Relaxed crystal structures

Cs2Zn3SnP4 (Cm), relaxed in HSEsol:
{"group": "Cm", "cell": {"a": 18.603, "b": 4.061, "c": 7.022, "beta": 112.01}, "sites": [["Cs", "2a", 0, 0, 0], ["Cs", "2a", 0.4921, 0, 0.5044], ["Zn", "2a", 0.1693, 0, 0.8304], ["Zn", "2a", 0.2881, 0, 0.6164], ["Zn", "2a", 0.6769, 0, 0.365], ["Sn", "2a", 0.7996, 0, 0.1451], ["P", "2a", 0.1438, 0, 0.4817], ["P", "2a", 0.3458, 0, 1.0014], ["P", "2a", 0.6542, 0, 0.9953], ["P", "2a", 0.8389, 0, 0.5257]]}

CsZn4P3 (P4/mmm), relaxed in HSEsol:
{"group": "P4/mmm", "cell": {"a": 4.037, "c": 10.268}, "sites": [["Cs", "1a", 0, 0, 0], ["Zn", "4i", 0, 0.5, 0.3476], ["P", "1b", 0, 0, 0.5], ["P", "2h", 0.5, 0.5, 0.2234]]}

CsCdIn3P4 (Cm), relaxed in HSEsol:
{"group": "Im", "cell": {"a": 10.715, "b": 4.186, "c": 10.796, "beta": 90.55}, "sites": [["Cs", "2a", 0.5, 0, 0.5], ["Cd", "2a", 0.3087, 0, 0.1218], ["In", "2a", 0.869, 0, 0.3076], ["In", "2a", 0.6909, 0, 0.8711], ["In", "2a", 0.1165, 0, 0.6967], ["P", "2a", 0.0988, 0, 0.2717], ["P", "2a", 0.7181, 0, 0.105], ["P", "2a", 0.8862, 0, 0.7273], ["P", "2a", 0.2652, 0, 0.8907]]}

CsAgCdP4 (I-4m2), relaxed in HSEsol:
{"group": "I-4m2", "cell": {"a": 6.753, "c": 7.171}, "sites": [["Cs", "2a", 0, 0, 0], ["Ag", "2c", 0, 0.5, 0.25], ["Cd", "2d", 0, 0.5, 0.75], ["P", "8i", 0.2317, 0, 0.5088]]}

CsCa4P3 (P4/mmm), relaxed in HSEsol:
{"group": "P4/mmm", "cell": {"a": 4.932, "c": 10.971}, "sites": [["Cs", "1a", 0, 0, 0], ["Ca", "4i", 0, 0.5, 0.3407], ["P", "1b", 0, 0, 0.5], ["P", "2h", 0.5, 0.5, 0.2275]]}

CsCd4P3 (P4/mmm), relaxed in HSEsol:
{"group": "P4/mmm", "cell": {"a": 4.388, "c": 10.527}, "sites": [["Cs", "1a", 0, 0, 0], ["Cd", "4i", 0, 0.5, 0.339], ["P", "1b", 0, 0, 0.5], ["P", "2h", 0.5, 0.5, 0.2075]]}

CsMg4P3 (P4/mmm), relaxed in HSEsol:
{"group": "P4/mmm", "cell": {"a": 4.343, "c": 10.412}, "sites": [["Cs", "1a", 0, 0, 0], ["Mg", "4i", 0, 0.5, 0.3446], ["P", "1b", 0, 0, 0.5], ["P", "2h", 0.5, 0.5, 0.2242]]}

CsCaMg3P3 (Pmm2), relaxed in HSEsol:
{"group": "Pmm2", "cell": {"a": 4.581, "b": 4.402, "c": 10.573}, "sites": [["Cs", "1a", 0, 0, 0], ["Ca", "1b", 0, 0.5, 0.3559], ["Mg", "1c", 0.5, 0, 0.3447], ["Mg", "1b", 0, 0.5, 0.6696], ["Mg", "1c", 0.5, 0, 0.66], ["P", "1a", 0, 0, 0.5173], ["P", "1d", 0.5, 0.5, 0.2237], ["P", "1d", 0.5, 0.5, 0.777]]}

CsMg4P3 (R-3m), relaxed in HSEsol:
{"group": "R-3m", "cell": {"a": 4.273, "c": 37.04}, "sites": [["Cs", "3a", 0, 0, 0], ["Mg", "6c", 0, 0, 0.4176], ["Mg", "6c", 0, 0, 0.1954], ["P", "3b", 0, 0, 0.5], ["P", "6c", 0, 0, 0.2618]]}

CsMg4P3 (Amm2), relaxed in HSEsol:
{"group": "Amm2", "cell": {"a": 4.356, "b": 4.384, "c": 21.474}, "sites": [["Cs", "2a", 0, 0, 0.231], ["Mg", "2a", 0, 0, 0.5696], ["Mg", "2a", 0, 0, 0.4203], ["Mg", "2b", 0.5, 0, 0.0694], ["Mg", "2b", 0.5, 0, 0.9179], ["P", "2a", 0, 0, -0.0044], ["P", "2b", 0.5, 0, 0.6283], ["P", "2b", 0.5, 0, 0.3634]]}
